Relaxed surfaces of HfO2 (Pbca)

Miller indices refer to the conventional cell with roughly a = 10.0 Å, b = 5.2 Å, c = 5.1 Å. A slab's termination, or an adsorbate's site, needn't be the most stable one. Unless it was free, the lattice is the bulk crystal's, which may come from another functional.

A (211) slab (32 Hf and 64 O atoms), relaxed in r2SCAN:
96
Lattice="7.2792 0 0 -0.2351 12.3766 0 0 0 26.312" pbc="T T F"
O 4.172 8.771 7.562
O 3.499 1.401 7.799
O 1.398 7.506 7.765
O 2.27 10.963 7.841
O 6.292 4.552 7.971
O 5.988 11.198 7.994
O 2.58 4.799 8.075
O 0.649 1.531 8.473
O 6.034 7.021 8.488
Hf 0.604 5.892 8.559
Hf 3.934 12.054 8.575
Hf 2.522 8.863 8.659
Hf 5.756 9.15 8.669
Hf 2.52 2.846 8.772
Hf 4.516 5.64 8.818
Hf 0.592 11.789 8.751
Hf 6.387 2.805 9.058
O 0.561 9.713 9.289
O 4.394 3.56 9.368
O 5.39 0.959 9.708
O 0.776 3.862 9.661
O 3.332 7.078 9.675
O 4.267 10.185 9.683
O 2.332 12.287 9.974
O 0.656 6.54 10.454
O 5.235 5.449 10.732
O 7.02 11.661 10.686
O 2.671 2.475 10.847
O 6.018 8.685 10.751
O 2.409 9.047 10.971
O 6.289 2.846 11.141
Hf 0.503 9.833 11.443
O 2.588 4.911 11.506
Hf 6.131 0.707 11.642
Hf 4.292 3.709 11.579
Hf 2.409 6.955 11.593
Hf 4.37 9.705 11.71
Hf 0.949 3.576 11.775
Hf 6.314 6.806 11.843
Hf 2.758 0.579 11.864
O 4.242 11.748 11.928
O 0.796 1.462 12.235
O 4.373 7.569 12.319
O 4.422 1.811 12.532
O 0.749 7.948 12.554
O 1.544 11.183 12.615
O 7.126 5.032 12.664
O 6.122 10.04 12.859
O 4.444 4.475 13.453
O 3.44 9.483 13.648
O 1.743 3.332 13.697
O 6.38 0.327 13.78
O 2.538 6.567 13.758
O 6.193 6.946 13.993
O 2.726 0.676 14.077
Hf 0.764 1.559 14.448
O 6.325 2.767 14.384
Hf 4.252 7.709 14.469
Hf 2.338 10.939 14.536
Hf 6.196 4.81 14.602
Hf 4.67 1.431 14.67
Hf 0.878 7.56 14.719
Hf 6.274 10.806 14.732
O 0.699 9.604 14.806
Hf 2.784 4.682 14.869
O 4.278 11.669 15.171
O 0.878 5.468 15.341
O 0.616 12.04 15.465
O 3.546 2.854 15.625
O 4.548 5.83 15.561
O 5.332 9.066 15.58
O 2.631 7.975 15.858
O 0.955 2.228 16.338
O 5.411 1.179 16.604
O 6.3 4.33 16.629
O -0.045 7.437 16.637
O 2.511 10.653 16.651
O 6.172 10.955 16.944
O 2.726 4.802 17.023
Hf 4.179 11.71 17.254
Hf 6.05 8.875 17.494
Hf 0.767 11.668 17.54
Hf 2.695 2.726 17.561
Hf 4.81 5.365 17.643
Hf 6.632 2.461 17.737
Hf 0.765 5.652 17.653
O 2.873 0.607 17.839
O 4.532 7.494 17.824
Hf 2.683 8.623 17.753
O 0.707 9.716 18.237
O 4.579 3.317 18.318
O 4.274 9.963 18.341
O 0.023 0.737 18.513
O 1.017 3.552 18.471
O 1.889 7.009 18.547
O 6.395 5.744 18.75

A (111) slab (24 Hf and 48 O atoms), relaxed in r2SCAN:
72
Lattice="7.2792 0 0 3.5221 10.6527 0 0 0 26.7053" pbc="T T F"
O 7.955 5.099 7.559
O 5.202 3.935 8.129
Hf 2.336 5.689 8.622
Hf 6.37 5.444 8.707
O 4.324 6.473 8.795
O 2.515 3.737 9.02
O 2.75 1.262 9.118
O 6.333 1.531 9.179
O 8.102 6.926 9.178
Hf 4.383 2.678 9.375
Hf 0.977 2.482 9.665
O 3.406 8.92 9.76
O 7.087 4.119 10.103
Hf 9.759 10.528 10.407
O 7.948 9.299 10.574
O 2.581 5.998 10.672
O 6.158 6.425 10.715
Hf 6.371 10.599 10.686
O 0.855 0.716 10.778
Hf 4.238 7.394 10.753
O 4.512 1.165 10.974
O 4.428 3.879 10.988
Hf 8.146 7.286 11.161
O 1.716 2.902 11.549
O 5.4 8.942 11.645
Hf 6.148 4.64 11.987
O 9.851 7.993 12.192
Hf 2.81 4.527 12.256
O 8.143 5.405 12.424
O 6.407 0.11 12.482
O 6.343 2.633 12.477
O 4.5 5.827 12.592
O 2.75 0.523 12.667
Hf 0.763 1.52 12.862
Hf 4.708 1.449 13.087
O 7.225 7.614 13.155
O 3.576 3.039 13.55
Hf 6.093 9.204 13.619
Hf 10.038 9.132 13.843
O 8.051 10.129 14.038
O 6.302 4.825 14.113
O 4.458 8.019 14.229
O 4.394 10.542 14.224
O 2.658 5.248 14.282
Hf 7.991 6.126 14.449
O 0.951 2.659 14.513
Hf 4.654 6.013 14.718
O 5.402 1.711 15.06
O 9.086 7.751 15.156
Hf 2.656 3.367 15.544
O 6.373 6.774 15.717
O 6.289 9.488 15.731
O 9.947 9.937 15.927
Hf 4.431 0.054 16.019
Hf 6.564 3.259 15.953
O 4.643 4.228 15.99
O 8.221 4.655 16.034
O 2.853 1.353 16.131
Hf 1.042 0.124 16.298
O 3.715 6.534 16.603
O 7.395 1.733 16.945
Hf 9.825 8.171 17.041
Hf 6.418 7.975 17.331
O 2.699 3.727 17.527
O 4.469 9.121 17.526
O 8.051 9.39 17.587
O 8.286 6.916 17.685
O 6.478 4.179 17.91
Hf 4.432 5.209 17.998
Hf 8.465 4.964 18.083
O 5.6 6.718 18.577
O 2.847 5.554 19.147

A (110) slab (24 Hf and 48 O atoms), relaxed in r2SCAN:
72
Lattice="5.0634 0 0 0 11.2959 0 0 0 28.1607" pbc="T T F"
O 0.513 2.162 7.382
O 2.425 7.554 7.512
Hf 1.393 9.138 8.068
Hf 4.301 3.428 8.166
O 2.566 10.816 8.159
O 0.119 5.246 8.303
O 0.099 10.813 8.27
O 2.698 4.807 8.473
O 4.687 8.44 8.731
Hf 3.703 6.631 8.767
Hf 1.292 1.044 8.852
O 3.061 2.152 9.077
Hf 3.868 10.271 9.734
O 0.344 3.014 9.857
O 2.089 9.021 9.903
Hf 1.351 4.849 10.044
O 0.015 6.442 10.52
O 2.566 6.519 10.534
O 0.054 0.529 10.599
O 2.569 0.385 10.781
Hf 3.753 2.109 11.101
O 3.103 4.062 11.055
Hf 1.224 7.963 11.446
O 4.512 9.12 11.38
O 0.64 4.646 12.125
Hf 3.839 5.704 12.143
Hf 1.237 0.258 12.439
O 1.902 9.626 12.549
O 2.485 1.983 12.759
O 5.031 2.059 12.847
O 2.519 7.216 12.969
O 5.043 7.28 13.1
O 4.421 10.958 13.326
Hf 3.778 9.015 13.359
Hf 1.284 3.541 13.689
O 3.184 4.574 13.71
O 1.879 0.268 14.451
Hf 3.78 1.301 14.472
O 0.643 5.18 14.835
Hf 1.285 7.123 14.802
O 0.021 8.859 15.06
O 2.544 8.922 15.192
O 0.032 2.784 15.313
O 2.578 2.859 15.402
O 3.161 6.512 15.611
Hf 3.827 4.585 15.722
O 4.423 0.196 16.036
Hf 1.225 10.434 16.017
Hf 3.84 8.175 16.715
O 0.551 7.018 16.78
O 1.96 0.781 17.106
Hf 1.31 2.733 17.059
O 2.495 4.457 17.379
O 5.01 4.314 17.561
O 2.497 9.619 17.627
O 5.049 9.696 17.64
Hf 3.713 11.289 18.117
O 4.719 1.829 18.304
O 2.974 7.117 18.258
Hf 1.195 5.868 18.427
O 2.002 2.691 19.084
Hf 3.771 3.798 19.309
O 0.376 7.698 19.43
Hf 1.361 9.507 19.394
O 2.365 0.036 19.688
O 4.964 5.325 19.891
O 4.944 10.892 19.858
Hf 0.763 1.414 19.994
O 2.497 5.322 20.002
Hf 3.67 7 20.093
O 2.639 8.584 20.649
O 4.551 2.68 20.779

A (011) slab (24 Hf and 48 O atoms), relaxed in r2SCAN:
72
Lattice="7.2792 0 0 0 10.0124 0 0 0 27.7438" pbc="T T F"
O 6.276 1.729 7.53
O 2.566 0.007 8.405
Hf 0.683 1.02 8.459
O 3.475 2.748 8.463
Hf 4.7 1.236 8.575
O 6.581 9.503 8.637
O 0.836 2.827 9.295
Hf 2.732 3.776 10.017
O 4.707 4.703 10.189
O 1.094 5.082 10.223
Hf 2.645 8.943 10.19
O 4.513 9.854 10.237
O 5.516 2.08 10.25
O 3.532 7.201 10.276
O 0.9 0.347 10.396
Hf 6.63 3.864 10.386
Hf 6.528 9.039 10.554
O 0.862 7.836 10.847
O 2.767 2.202 11.262
Hf 4.484 6.179 11.747
O 6.473 5.322 11.931
Hf 4.492 1.208 11.967
O 2.862 4.822 11.992
Hf 1.174 6.157 12.028
O 5.532 7.951 12.05
O 0.04 2.935 12.063
O 2.82 9.84 12.106
O 6.476 0.302 12.208
Hf 1.142 1.246 12.329
O 2.786 7.19 12.922
O 4.706 2.946 12.966
Hf 6.414 3.894 13.728
O 1.103 4.83 13.827
O 0.154 7.2 13.788
Hf 6.326 8.901 13.833
O 4.59 0.287 13.874
Hf 3.067 3.895 13.911
O 4.803 5.293 13.87
O 1.011 9.836 13.917
O 1.96 2.194 13.956
Hf 2.979 8.901 14.016
O 6.607 2.184 14.822
O 4.687 7.952 14.778
Hf 0.972 6.252 15.415
O 2.917 5.308 15.536
O 6.573 4.834 15.638
Hf 0.94 1.151 15.716
O 3.861 2.945 15.694
O 2.074 7.941 15.681
O 2.92 0.315 15.813
Hf 4.901 6.214 15.777
O 6.531 9.828 15.752
Hf 4.909 1.173 15.997
O 6.626 7.209 16.481
O 1.252 2.83 16.897
Hf 2.865 4.033 17.19
O 1.213 5.353 17.348
Hf 2.763 8.87 17.358
O 1.02 0.076 17.521
O 5.861 2.195 17.468
O 4.88 4.848 17.507
O 3.877 7.086 17.493
Hf 6.748 3.937 17.554
O 4.686 9.709 17.555
Hf 6.661 8.782 17.727
O 1.278 7.833 18.449
O 2.812 4.496 19.107
Hf 4.693 6.242 19.169
O 6.827 5.013 19.338
Hf 1.431 6.026 19.285
O 5.918 7.754 19.281
O 3.117 6.735 20.213
